Relaxed structures from a DFT study of interstitial Ni at the Si core of the basal 30° Shockley partial in SiC (P63mc)

They can include metastable forms and reference structures, such as a clean host or a free molecule. Learned potentials proposed many of the starting structures, and made any amorphous part.

The defect in the dipole's cell (C448NiSi448), relaxed in r2SCAN:
897
Lattice="19.1785 -20.1684 -0.681 18.2296 20.1684 0.7312 0 0 12.3107" pbc="T T T"
Si 11.868 0.265 0.045
C 24.322 -2.836 0.111
Si 20.808 -2.2 0.125
C 15.392 -0.33 0.084
C 17.275 -17.956 0.195
Si 20.838 -17.332 0.198
C 20.893 -5.353 0.237
Si 19.101 -4.729 0.225
C 19.045 -2.834 0.154
Si 15.488 -2.219 0.19
C 15.556 -15.434 0.287
C 20.89 -15.442 0.251
Si 19.116 -14.809 0.261
C 19.142 -12.913 0.291
C 24.503 -12.927 0.315
Si 15.587 -12.288 0.325
Si 20.926 -12.29 0.291
C 15.593 -10.404 0.324
C 20.932 -10.399 0.301
Si 17.369 -9.772 0.301
Si 22.713 -9.764 0.323
C 17.361 -7.879 0.282
C 22.704 -7.864 0.315
Si 15.582 -7.261 0.296
Si 20.917 -7.245 0.281
C 15.56 -5.376 0.269
Si 13.78 -4.756 0.309
Si 24.453 -4.72 0.261
C 13.739 -2.863 0.274
Si 10.249 -2.318 0.336
C 13.807 -12.903 0.364
C 10.258 -10.391 0.426
C 26.289 -10.404 0.386
Si 12.037 -9.775 0.375
C 12.033 -7.893 0.355
Si 10.253 -7.286 0.416
Si 26.284 -7.204 0.397
C 10.249 -5.414 0.42
C 26.276 -5.282 0.364
Si 28.071 -9.766 0.454
C 28.066 -7.853 0.483
Si 8.48 -4.785 0.495
C 8.487 -2.907 0.535
C 31.677 -5.349 0.606
Si 29.896 -4.696 0.56
C 29.944 -2.796 0.629
Si 8.668 0.248 0.592
C 3.223 -2.845 0.669
Si 5.001 -2.221 0.652
Si 31.76 -2.19 0.702
C 5.077 -0.327 0.75
C 31.894 -0.295 0.845
Si 3.329 0.312 0.78
Si 35.429 0.321 0.843
Si 30.157 0.348 0.921
C 3.428 2.203 0.875
Si 7.052 2.788 0.939
C 8.849 2.115 0.99
C 30.212 2.247 1.026
Si 33.745 2.846 0.965
C 7.091 4.685 0.997
Si 5.305 5.338 0.966
Si 7.113 7.861 1.042
Si 28.49 2.972 1.136
Si 10.698 5.297 1.123
Si 32.021 5.376 1.069
C 10.691 7.212 1.125
C 28.493 4.827 1.16
Si 26.712 5.418 1.237
C 26.709 7.296 1.229
Si 12.473 7.853 1.207
Si 28.489 7.904 1.171
C 12.466 9.753 1.218
Si 24.927 10.399 1.226
C 24.93 12.28 1.222
C 24.996 2.27 1.311
C 12.497 4.684 1.258
C 23.181 4.757 1.318
Si 16.076 5.35 1.326
Si 21.402 5.375 1.339
C 16.053 7.246 1.284
C 21.384 7.266 1.308
Si 17.828 7.877 1.304
Si 23.155 7.897 1.282
C 17.819 9.766 1.293
C 23.151 9.776 1.265
Si 14.25 10.39 1.264
Si 19.598 10.4 1.293
C 14.256 12.291 1.286
C 19.606 12.293 1.301
Si 12.475 12.924 1.255
Si 17.83 12.915 1.311
Si 23.16 12.909 1.27
C 17.857 14.805 1.343
C 23.176 14.791 1.302
Si 16.085 15.438 1.345
Si 21.413 15.431 1.339
Ni 26.705 -1.005 1.377
Si 25.018 0.399 1.416
C 14.339 2.19 1.42
C 19.704 2.216 1.423
Si 12.523 2.786 1.353
Si 17.915 2.838 1.423
Si 23.214 2.873 1.366
C 17.864 4.726 1.356
C 16.139 17.334 1.408
Si 17.928 17.964 1.422
C 23.326 -0.297 1.517
Si 19.801 0.321 1.529
C 18.01 19.859 1.499
C 18.055 -0.321 1.57
Si 14.449 0.299 1.597
C 19.935 -17.959 1.723
Si 18.171 -17.328 1.742
C 16.39 -2.846 1.729
C 21.732 -2.819 1.688
Si 18.145 -2.21 1.681
Si 23.512 -2.182 1.678
C 12.661 -0.352 1.692
C 18.218 -15.439 1.795
Si 16.449 -14.805 1.825
Si 21.795 -14.815 1.798
C 21.82 -12.916 1.828
Si 18.253 -12.29 1.834
C 18.26 -10.402 1.838
Si 20.039 -9.768 1.837
C 14.694 -7.881 1.845
C 20.029 -7.872 1.821
Si 18.247 -7.253 1.813
C 18.223 -5.365 1.776
C 23.578 -5.337 1.815
Si 16.439 -4.739 1.789
Si 21.779 -4.717 1.77
Si 12.826 -2.234 1.805
C 16.473 -12.912 1.855
Si 12.926 -12.275 1.913
Si 23.608 -12.294 1.851
C 12.928 -10.397 1.905
C 23.611 -10.397 1.868
Si 14.703 -9.771 1.865
Si 25.395 -9.759 1.915
C 25.388 -7.847 1.923
Si 12.913 -7.266 1.881
Si 23.596 -7.234 1.859
C 12.893 -5.38 1.865
Si 11.113 -4.758 1.942
Si 27.211 -4.64 1.927
C 11.066 -2.832 1.95
Si 9.365 -9.775 1.973
C 9.363 -7.899 1.961
Si 7.59 -7.276 2.021
Si 28.972 -7.225 2.042
C 7.599 -5.401 2.045
C 27.346 -2.782 2.035
C 28.988 -5.329 2.065
Si 5.84 -4.75 2.106
Si 7.666 -2.259 2.117
Si 32.587 -4.721 2.17
C 5.878 -2.856 2.165
C 32.642 -2.823 2.242
Si 2.352 -2.209 2.219
Si 29.102 -2.169 2.212
C 7.828 -0.367 2.195
Si 34.441 -2.201 2.275
C 2.425 -0.314 2.296
Si 0.673 0.319 2.32
Si 6.028 0.287 2.278
C 34.534 -0.305 2.372
Si 32.777 0.329 2.412
C 6.127 2.175 2.446
Si 4.346 2.82 2.431
C 29.34 -0.272 2.494
Si 27.708 0.581 2.478
C 32.852 2.22 2.5
C 4.396 4.713 2.489
Si 9.781 2.728 2.619
Si 31.101 2.864 2.569
C 9.792 4.646 2.626
C 31.129 4.752 2.615
Si 8.002 5.31 2.56
C 8.009 7.222 2.586
C 27.625 2.392 2.701
Si 29.374 5.42 2.692
C 29.378 7.296 2.702
Si 9.793 7.85 2.654
C 9.789 9.755 2.682
Si 11.572 10.391 2.749
Si 25.848 2.919 2.83
C 25.828 4.791 2.797
Si 13.395 5.33 2.799
Si 24.054 5.399 2.842
C 13.376 7.231 2.761
C 18.721 7.256 2.849
C 24.044 7.283 2.819
Si 15.155 7.866 2.811
Si 20.494 7.886 2.845
Si 25.819 7.904 2.775
C 15.145 9.759 2.808
C 20.487 9.771 2.829
C 25.816 9.777 2.757
Si 16.927 10.395 2.83
Si 22.263 10.403 2.809
C 11.575 12.296 2.778
C 16.935 12.291 2.845
C 22.269 12.29 2.811
Si 15.156 12.915 2.835
Si 20.497 12.915 2.84
C 11.607 2.136 2.895
C 22.354 2.231 2.925
Si 15.237 2.824 2.947
Si 20.573 2.849 2.948
C 15.19 4.714 2.866
C 20.526 4.737 2.89
Si 18.744 5.362 2.888
C 15.184 14.808 2.869
C 20.52 14.801 2.872
Si 18.753 15.436 2.892
Si 22.438 0.335 3.045
C 17.035 2.206 2.971
C 18.8 17.33 2.95
C 15.4 -0.334 3.128
C 20.693 -0.311 3.087
C 26.111 -0.252 3.131
Si 17.145 0.311 3.083
C 19.047 -2.834 3.233
Si 20.812 -2.2 3.206
C 17.276 -17.956 3.273
Si 20.84 -17.333 3.273
C 20.89 -15.442 3.328
Si 19.116 -14.809 3.338
C 15.561 -5.376 3.343
C 20.893 -5.354 3.316
Si 19.102 -4.729 3.303
C 13.74 -2.867 3.33
C 24.46 -2.796 3.257
Si 15.488 -2.222 3.255
Si 11.79 0.255 3.293
C 15.557 -15.433 3.364
C 13.808 -12.902 3.441
C 19.142 -12.914 3.368
C 24.501 -12.924 3.392
Si 15.587 -12.288 3.401
Si 20.927 -12.29 3.368
C 15.593 -10.403 3.398
C 20.932 -10.399 3.379
Si 17.369 -9.772 3.377
Si 22.714 -9.765 3.4
C 12.033 -7.893 3.432
C 17.361 -7.88 3.357
C 22.704 -7.864 3.393
Si 15.582 -7.261 3.373
Si 20.917 -7.245 3.359
C 26.287 -5.308 3.446
Si 13.781 -4.758 3.382
Si 24.485 -4.698 3.352
Si 26.271 -2.172 3.395
C 10.258 -10.389 3.504
C 26.289 -10.404 3.463
Si 12.038 -9.774 3.45
Si 28.072 -9.769 3.532
Si 10.253 -7.287 3.484
Si 26.287 -7.213 3.475
C 10.248 -5.416 3.491
C 28.07 -7.859 3.56
Si 8.477 -4.791 3.584
Si 29.907 -4.699 3.642
C 8.474 -2.918 3.646
Si 10.228 -2.317 3.596
C 31.684 -5.354 3.686
C 3.224 -2.844 3.74
C 29.992 -2.803 3.746
Si 5.002 -2.221 3.721
Si 31.781 -2.188 3.806
C 5.086 -0.327 3.793
Si 3.333 0.312 3.837
Si 8.594 0.263 3.841
Si 35.433 0.321 3.923
C 31.899 -0.293 3.956
Si 30.151 0.357 4.035
C 3.431 2.202 3.95
Si 7.037 2.803 4.024
Si 33.746 2.847 4.043
Si 5.301 5.343 4.044
C 8.813 2.139 4.086
C 30.217 2.248 4.118
C 7.083 4.695 4.076
Si 32.022 5.376 4.148
Si 7.112 7.86 4.119
C 10.217 -0.507 4.159
Si 28.485 2.937 4.236
C 28.491 4.808 4.245
Si 10.7 5.297 4.197
C 10.691 7.212 4.201
Si 28.489 7.907 4.249
C 12.503 4.688 4.329
Si 26.714 5.418 4.317
C 26.711 7.296 4.307
Si 12.474 7.852 4.285
C 12.467 9.752 4.297
C 23.151 9.777 4.342
Si 14.251 10.389 4.342
Si 24.928 10.4 4.303
C 24.93 12.282 4.299
Si 12.477 12.921 4.332
Si 23.16 12.909 4.345
C 24.993 2.262 4.392
Si 12.536 2.796 4.424
Si 23.221 2.868 4.444
C 17.863 4.726 4.434
C 23.181 4.756 4.396
Si 16.075 5.349 4.404
Si 21.403 5.375 4.417
C 16.052 7.245 4.362
C 21.384 7.266 4.385
Si 17.828 7.876 4.382
Si 23.154 7.898 4.36
C 17.819 9.765 4.371
Si 19.598 10.399 4.37
C 14.258 12.289 4.364
C 19.606 12.292 4.379
Si 17.83 12.915 4.389
C 17.858 14.804 4.422
C 23.176 14.792 4.374
Si 16.087 15.438 4.423
Si 21.413 15.431 4.414
Si 25.102 0.368 4.525
C 14.355 2.192 4.492
C 19.7 2.216 4.501
Si 17.912 2.836 4.501
C 16.142 17.333 4.487
Si 17.93 17.964 4.501
C 18.035 -0.32 4.649
C 23.354 -0.292 4.584
Si 19.789 0.32 4.607
C 18.012 19.859 4.579
C 12.845 -0.367 4.748
Si 14.533 0.298 4.659
C 19.939 -17.96 4.801
Si 18.173 -17.329 4.82
Si 21.782 -4.719 4.846
C 16.379 -2.843 4.806
C 21.73 -2.822 4.762
Si 18.138 -2.209 4.758
Si 23.504 -2.179 4.752
C 18.219 -15.439 4.873
Si 16.45 -14.805 4.903
Si 21.791 -14.812 4.877
C 16.472 -12.911 4.932
C 21.818 -12.915 4.906
Si 18.253 -12.29 4.912
Si 23.607 -12.295 4.929
C 18.259 -10.402 4.916
C 23.61 -10.399 4.946
Si 14.708 -9.777 4.943
Si 20.038 -9.769 4.914
C 14.705 -7.894 4.922
C 20.028 -7.873 4.898
Si 18.244 -7.253 4.891
Si 23.598 -7.234 4.935
C 12.926 -5.419 4.942
C 18.219 -5.365 4.853
C 23.581 -5.339 4.889
Si 16.433 -4.738 4.867
Si 12.871 -2.261 4.878
Si 12.927 -12.273 4.99
C 12.929 -10.396 4.983
Si 25.394 -9.762 4.993
C 9.366 -7.891 5.039
C 25.387 -7.853 5
Si 12.93 -7.286 4.959
Si 11.153 -4.838 5.016
Si 27.196 -4.671 5.003
C 11.166 -3.009 5.019
C 27.218 -2.754 4.976
Si 9.367 -9.77 5.052
Si 7.589 -7.278 5.1
Si 28.969 -7.228 5.118
C 7.591 -5.406 5.125
C 28.982 -5.327 5.142
Si 5.83 -4.756 5.184
Si 32.593 -4.725 5.248
C 5.845 -2.87 5.244
Si 7.603 -2.251 5.199
C 32.663 -2.83 5.328
Si 2.359 -2.209 5.297
Si 29.044 -2.154 5.253
C 7.616 -0.358 5.296
Si 34.451 -2.202 5.358
C 2.444 -0.313 5.373
Si 0.682 0.318 5.398
Si 5.931 0.303 5.37
C 29.178 -0.263 5.527
C 34.547 -0.306 5.453
Si 32.797 0.332 5.487
C 6.103 2.189 5.526
Si 4.336 2.832 5.511
C 32.858 2.223 5.58
Si 31.106 2.868 5.648
C 4.39 4.72 5.567
Si 8.004 5.31 5.637
Si 9.8 2.74 5.687
C 9.798 4.653 5.703
C 31.132 4.755 5.694
C 8.009 7.221 5.663
Si 9.794 7.848 5.732
C 27.592 2.373 5.776
Si 29.377 5.424 5.765
C 13.374 7.229 5.84
C 29.38 7.299 5.777
C 9.789 9.754 5.76
C 25.817 9.78 5.834
Si 11.572 10.391 5.826
C 10.244 -0.516 5.898
Si 25.837 2.932 5.896
C 15.188 4.713 5.947
C 25.823 4.801 5.874
Si 13.392 5.326 5.88
Si 24.051 5.403 5.919
C 18.721 7.256 5.927
C 24.043 7.286 5.896
Si 15.154 7.865 5.889
Si 20.494 7.886 5.922
Si 25.819 7.906 5.851
C 15.145 9.758 5.886
C 20.487 9.771 5.907
Si 16.927 10.394 5.908
Si 22.264 10.404 5.886
C 11.574 12.297 5.855
C 16.936 12.29 5.923
C 22.271 12.292 5.889
Si 15.157 12.914 5.913
Si 20.498 12.915 5.918
C 15.187 14.805 5.947
C 11.638 2.154 5.954
C 22.354 2.231 6.001
Si 15.233 2.824 6.028
Si 20.573 2.849 6.024
C 20.526 4.737 5.967
Si 18.744 5.362 5.965
C 20.522 14.802 5.95
Si 18.754 15.436 5.97
C 18.804 17.331 6.029
C 25.944 -0.284 6.065
Si 22.445 0.335 6.106
Si 27.594 0.551 6.137
C 17.031 2.207 6.053
C 15.389 -0.33 6.238
C 20.696 -0.311 6.157
Si 11.867 0.265 6.2
Si 17.138 0.312 6.18
C 19.044 -2.834 6.307
C 24.429 -2.803 6.334
Si 15.485 -2.219 6.343
Si 20.809 -2.2 6.277
C 17.278 -17.956 6.352
Si 20.839 -17.332 6.353
C 15.557 -15.432 6.443
C 20.89 -15.442 6.406
Si 19.116 -14.809 6.417
C 19.142 -12.914 6.446
Si 20.926 -12.291 6.447
C 17.36 -7.88 6.436
Si 20.916 -7.246 6.435
C 15.559 -5.376 6.423
C 20.892 -5.355 6.39
Si 19.101 -4.73 6.379
Si 24.472 -4.701 6.429
C 13.738 -2.863 6.428
Si 26.211 -2.139 6.38
C 13.808 -12.902 6.52
C 24.503 -12.928 6.47
Si 15.587 -12.287 6.48
C 15.593 -10.403 6.479
C 20.932 -10.4 6.456
C 26.289 -10.406 6.541
Si 12.038 -9.774 6.53
Si 17.369 -9.773 6.456
Si 22.713 -9.766 6.477
C 12.033 -7.892 6.51
C 22.703 -7.865 6.469
Si 15.581 -7.261 6.451
C 26.278 -5.311 6.523
Si 13.78 -4.756 6.464
Si 10.249 -2.318 6.491
C 10.258 -10.39 6.582
Si 28.072 -9.77 6.609
C 28.067 -7.858 6.638
Si 10.253 -7.285 6.572
Si 26.283 -7.219 6.552
C 10.249 -5.414 6.575
Si 8.479 -4.785 6.651
Si 29.902 -4.7 6.711
C 8.487 -2.907 6.691
Si 8.668 0.248 6.747
C 31.679 -5.352 6.762
C 3.224 -2.845 6.824
C 29.955 -2.804 6.786
Si 5.001 -2.222 6.807
Si 31.768 -2.192 6.862
C 5.077 -0.328 6.905
Si 3.329 0.312 6.935
C 31.891 -0.296 7.003
Si 35.435 0.322 7.001
C 3.429 2.203 7.031
Si 30.15 0.343 7.074
C 8.849 2.115 7.145
Si 7.052 2.787 7.094
Si 33.748 2.848 7.122
Si 5.305 5.337 7.121
C 30.207 2.244 7.184
C 7.091 4.685 7.152
Si 32.022 5.377 7.226
Si 7.113 7.859 7.197
Si 28.483 2.971 7.297
C 28.493 4.828 7.317
Si 10.698 5.297 7.278
C 10.691 7.211 7.281
Si 28.49 7.906 7.327
C 12.497 4.684 7.414
Si 26.713 5.425 7.391
C 16.052 7.246 7.439
C 26.711 7.301 7.384
Si 12.473 7.853 7.363
Si 23.154 7.899 7.437
C 12.466 9.753 7.375
C 17.819 9.765 7.449
C 23.15 9.777 7.42
Si 14.25 10.389 7.42
Si 19.598 10.4 7.448
Si 24.927 10.4 7.382
C 14.256 12.29 7.442
C 24.93 12.281 7.378
Si 12.476 12.922 7.409
Si 23.16 12.909 7.425
C 24.993 2.259 7.464
Si 12.523 2.786 7.508
Si 23.218 2.869 7.519
C 17.863 4.727 7.511
C 23.18 4.756 7.473
Si 16.075 5.351 7.482
Si 21.402 5.375 7.494
C 21.384 7.266 7.463
Si 17.828 7.877 7.459
C 19.606 12.292 7.456
Si 17.831 12.915 7.466
C 17.858 14.804 7.5
C 23.176 14.791 7.457
Si 16.088 15.438 7.502
Si 21.413 15.431 7.495
Si 25.062 0.359 7.583
C 14.339 2.19 7.575
C 19.699 2.217 7.576
Si 17.913 2.838 7.577
C 16.145 17.333 7.568
Si 17.932 17.964 7.58
C 18.048 -0.322 7.722
C 23.329 -0.295 7.669
Si 19.792 0.322 7.679
C 18.014 19.859 7.657
C 21.717 -2.824 7.839
Si 18.138 -2.211 7.831
Si 23.486 -2.181 7.825
C 12.66 -0.352 7.847
Si 14.448 0.298 7.752
C 19.936 -17.959 7.879
Si 18.173 -17.328 7.898
C 18.22 -5.367 7.929
Si 16.437 -4.74 7.943
Si 21.775 -4.721 7.922
C 16.385 -2.847 7.881
C 18.219 -15.439 7.951
Si 16.45 -14.804 7.981
Si 21.794 -14.816 7.954
C 16.473 -12.912 8.01
C 21.819 -12.917 7.984
Si 18.253 -12.29 7.99
Si 23.607 -12.296 8.006
C 18.26 -10.402 7.994
C 23.609 -10.401 8.023
Si 14.703 -9.771 8.021
Si 20.038 -9.77 7.991
C 14.694 -7.881 8
C 20.027 -7.874 7.975
Si 12.913 -7.266 8.037
Si 18.245 -7.254 7.968
Si 23.594 -7.236 8.012
C 12.893 -5.38 8.02
C 23.574 -5.34 7.967
C 27.209 -2.725 7.968
Si 12.826 -2.234 7.96
Si 12.926 -12.275 8.069
C 12.928 -10.397 8.061
Si 9.365 -9.774 8.129
Si 25.393 -9.765 8.07
C 9.363 -7.898 8.116
C 25.383 -7.856 8.076
Si 11.113 -4.758 8.098
Si 27.189 -4.66 8.063
C 11.066 -2.832 8.105
Si 7.59 -7.276 8.177
Si 28.966 -7.225 8.195
C 7.599 -5.401 8.2
C 28.976 -5.318 8.216
Si 5.84 -4.75 8.261
Si 32.586 -4.723 8.325
C 5.878 -2.856 8.32
Si 7.666 -2.259 8.273
Si 29.058 -2.16 8.317
C 32.642 -2.826 8.399
Si 2.353 -2.209 8.375
Si 34.441 -2.201 8.432
C 7.828 -0.367 8.351
Si 6.028 0.287 8.434
C 2.426 -0.314 8.452
C 34.534 -0.305 8.526
Si 0.675 0.319 8.477
Si 27.635 0.552 8.497
C 29.276 -0.292 8.616
Si 32.777 0.33 8.563
C 6.128 2.175 8.601
Si 4.346 2.82 8.587
C 4.396 4.713 8.644
C 32.852 2.221 8.655
Si 31.099 2.864 8.723
Si 8.002 5.309 8.716
C 8.009 7.221 8.741
Si 9.781 2.727 8.775
C 9.792 4.646 8.781
C 31.129 4.752 8.77
Si 29.373 5.417 8.849
Si 9.793 7.849 8.81
C 9.788 9.754 8.838
C 27.617 2.371 8.86
C 25.829 4.8 8.946
C 13.376 7.231 8.917
C 29.378 7.295 8.858
Si 25.819 7.905 8.93
C 25.816 9.778 8.913
Si 11.57 10.392 8.904
C 11.571 12.3 8.933
Si 25.85 2.931 8.966
C 15.19 4.714 9.022
C 20.524 4.739 9.045
Si 13.395 5.33 8.955
Si 18.743 5.363 9.043
Si 24.054 5.402 8.995
C 18.72 7.256 9.005
C 24.044 7.285 8.973
Si 15.154 7.866 8.967
Si 20.493 7.886 9
C 15.145 9.759 8.964
C 20.487 9.771 8.985
Si 16.927 10.395 8.986
Si 22.263 10.403 8.964
C 16.934 12.291 9
C 22.27 12.291 8.967
Si 15.155 12.915 8.99
Si 20.498 12.915 8.996
C 15.183 14.807 9.024
C 20.52 14.801 9.028
Si 18.754 15.436 9.048
C 26.039 -0.24 9.119
C 11.607 2.136 9.051
C 17.035 2.206 9.127
C 22.346 2.234 9.075
Si 15.237 2.824 9.103
Si 20.569 2.851 9.1
C 18.803 17.329 9.108
C 20.679 -0.311 9.233
Si 17.143 0.311 9.238
Si 22.421 0.339 9.181
Si 20.786 -2.2 9.348
C 15.399 -0.334 9.283
C 17.276 -17.956 9.428
Si 20.84 -17.333 9.429
C 19.03 -2.836 9.382
C 24.431 -2.79 9.396
Si 15.487 -2.223 9.41
Si 26.221 -2.113 9.389
Si 11.79 0.255 9.449
C 15.557 -15.433 9.519
C 20.891 -15.442 9.483
Si 19.116 -14.809 9.494
C 19.142 -12.914 9.524
C 24.5 -12.924 9.547
Si 20.926 -12.291 9.524
C 20.931 -10.401 9.534
Si 17.369 -9.772 9.533
C 17.361 -7.88 9.513
C 22.7 -7.87 9.545
Si 15.582 -7.262 9.529
Si 20.914 -7.249 9.512
C 15.561 -5.376 9.498
C 20.887 -5.358 9.467
Si 13.781 -4.758 9.537
Si 19.096 -4.731 9.456
Si 24.471 -4.699 9.501
C 13.739 -2.867 9.486
C 13.809 -12.902 9.596
Si 15.587 -12.288 9.556
C 15.593 -10.403 9.554
C 26.288 -10.405 9.619
Si 12.037 -9.774 9.606
Si 22.712 -9.768 9.554
C 12.034 -7.893 9.587
Si 10.253 -7.287 9.64
Si 26.281 -7.22 9.623
C 10.248 -5.416 9.646
C 26.274 -5.313 9.586
C 10.257 -10.389 9.659
Si 28.071 -9.769 9.687
C 28.066 -7.856 9.714
Si 8.477 -4.791 9.74
C 31.675 -5.35 9.839
Si 29.896 -4.698 9.792
C 8.475 -2.917 9.802
Si 10.228 -2.317 9.752
C 3.225 -2.845 9.896
C 29.937 -2.802 9.871
Si 5.003 -2.221 9.877
Si 31.754 -2.187 9.943
C 5.086 -0.327 9.949
Si 3.334 0.312 9.992
Si 8.594 0.263 9.997
C 31.879 -0.293 10.09
Si 35.431 0.322 10.077
C 3.431 2.202 10.106
Si 30.126 0.353 10.152
C 8.813 2.138 10.241
Si 7.038 2.803 10.179
Si 33.746 2.847 10.197
C 7.083 4.695 10.232
Si 5.301 5.343 10.199
C 10.218 -0.507 10.314
C 30.212 2.242 10.264
Si 32.022 5.376 10.302
Si 7.112 7.86 10.275
Si 28.478 2.922 10.384
C 28.487 4.799 10.4
Si 10.7 5.298 10.353
C 10.691 7.212 10.357
Si 12.473 7.853 10.44
Si 28.489 7.907 10.404
C 24.985 2.287 10.521
C 12.503 4.688 10.485
C 23.177 4.762 10.549
Si 26.714 5.416 10.47
C 16.052 7.245 10.517
C 21.383 7.268 10.54
C 26.711 7.295 10.463
Si 17.827 7.877 10.537
Si 23.154 7.898 10.515
C 12.466 9.754 10.452
C 17.819 9.765 10.526
C 23.151 9.777 10.498
Si 14.25 10.39 10.497
Si 19.598 10.4 10.526
Si 24.928 10.4 10.459
C 14.255 12.291 10.519
C 19.606 12.292 10.534
C 24.931 12.282 10.455
Si 12.473 12.924 10.487
Si 17.83 12.915 10.544
Si 23.16 12.909 10.501
C 23.177 14.792 10.53
Si 25.07 0.41 10.592
C 14.356 2.191 10.648
Si 12.536 2.796 10.58
Si 23.214 2.879 10.589
C 17.862 4.726 10.589
Si 16.074 5.349 10.56
Si 21.401 5.378 10.571
C 17.857 14.804 10.577
Si 16.086 15.438 10.579
Si 21.413 15.431 10.57
C 16.141 17.333 10.642
C 23.332 -0.285 10.712
C 19.7 2.216 10.656
Si 17.911 2.836 10.657
Si 17.929 17.964 10.656
C 18.011 19.859 10.734
C 18.033 -0.32 10.805
Si 14.534 0.297 10.815
Si 19.786 0.321 10.76
C 21.69 -2.825 10.898
Si 18.135 -2.209 10.914
Si 23.437 -2.175 10.862
C 12.846 -0.367 10.904
C 19.938 -17.96 10.956
Si 18.172 -17.33 10.975
C 18.219 -15.439 11.028
Si 21.791 -14.811 11.032
Si 18.244 -7.253 11.046
C 18.219 -5.364 11.009
C 23.57 -5.351 11.033
Si 16.433 -4.738 11.023
Si 21.771 -4.723 10.995
C 16.377 -2.843 10.963
C 27.194 -2.764 10.972
Si 12.872 -2.261 11.035
Si 16.449 -14.805 11.058
C 16.472 -12.912 11.088
C 21.818 -12.914 11.062
Si 12.926 -12.274 11.145
Si 18.253 -12.29 11.067
Si 23.607 -12.295 11.085
C 12.929 -10.396 11.138
C 18.259 -10.402 11.072
C 23.61 -10.397 11.102
Si 14.708 -9.777 11.099
Si 20.038 -9.769 11.07
Si 25.394 -9.761 11.149
C 14.705 -7.894 11.078
C 20.028 -7.873 11.055
Si 12.93 -7.286 11.114
Si 23.592 -7.241 11.085
C 12.927 -5.419 11.098
Si 27.184 -4.677 11.128
Si 9.367 -9.771 11.207
C 9.366 -7.891 11.195
C 25.387 -7.848 11.156
Si 11.153 -4.838 11.172
C 11.166 -3.009 11.174
Si 7.589 -7.278 11.256
Si 28.965 -7.225 11.274
C 7.591 -5.406 11.281
C 28.973 -5.32 11.294
Si 5.83 -4.756 11.34
Si 32.586 -4.723 11.401
C 5.846 -2.87 11.4
Si 7.603 -2.251 11.355
Si 29.017 -2.147 11.405
C 32.644 -2.827 11.471
Si 2.359 -2.209 11.452
Si 34.44 -2.201 11.507
C 7.616 -0.358 11.451
C 2.443 -0.313 11.528
Si 5.931 0.303 11.525
C 34.537 -0.306 11.602
Si 0.681 0.318 11.553
Si 32.784 0.331 11.632
C 29.201 -0.263 11.653
C 6.103 2.189 11.682
C 32.855 2.222 11.731
Si 4.336 2.832 11.667
C 4.39 4.721 11.722
Si 9.8 2.74 11.842
Si 31.104 2.866 11.796
C 31.131 4.754 11.846
Si 8.004 5.311 11.793
C 8.009 7.222 11.819
C 27.594 2.355 11.942
C 9.797 4.653 11.858
Si 29.375 5.422 11.917
C 29.379 7.297 11.931
Si 9.794 7.85 11.888
C 9.788 9.756 11.916
Si 25.838 2.923 12.042
C 25.824 4.793 12.027
Si 13.393 5.326 12.036
C 13.374 7.229 11.995
Si 15.154 7.866 12.045
Si 25.819 7.904 12.007
C 15.145 9.759 12.042
C 25.817 9.779 11.99
Si 11.57 10.393 11.982
Si 22.264 10.403 12.042
C 11.57 12.301 12.011
C 22.27 12.292 12.044
C 10.245 -0.516 12.054
C 25.89 -0.23 12.076
C 11.638 2.154 12.11
C 15.189 4.713 12.102
C 20.527 4.737 12.122
Si 18.744 5.362 12.12
Si 24.052 5.401 12.073
C 18.721 7.256 12.082
C 24.044 7.284 12.051
Si 20.493 7.886 12.078
C 20.487 9.772 12.063
Si 16.926 10.394 12.063
C 16.934 12.291 12.078
Si 15.155 12.915 12.068
Si 20.498 12.916 12.073
C 15.183 14.807 12.101
C 20.522 14.802 12.105
Si 18.754 15.436 12.125
Si 25.999 -2.152 12.185
Si 27.619 0.518 12.228
C 17.033 2.207 12.209
C 22.358 2.234 12.154
Si 15.234 2.823 12.184
Si 20.574 2.849 12.179
C 18.804 17.331 12.184
C 20.698 -0.311 12.311
Si 17.141 0.312 12.337
Si 22.443 0.339 12.251
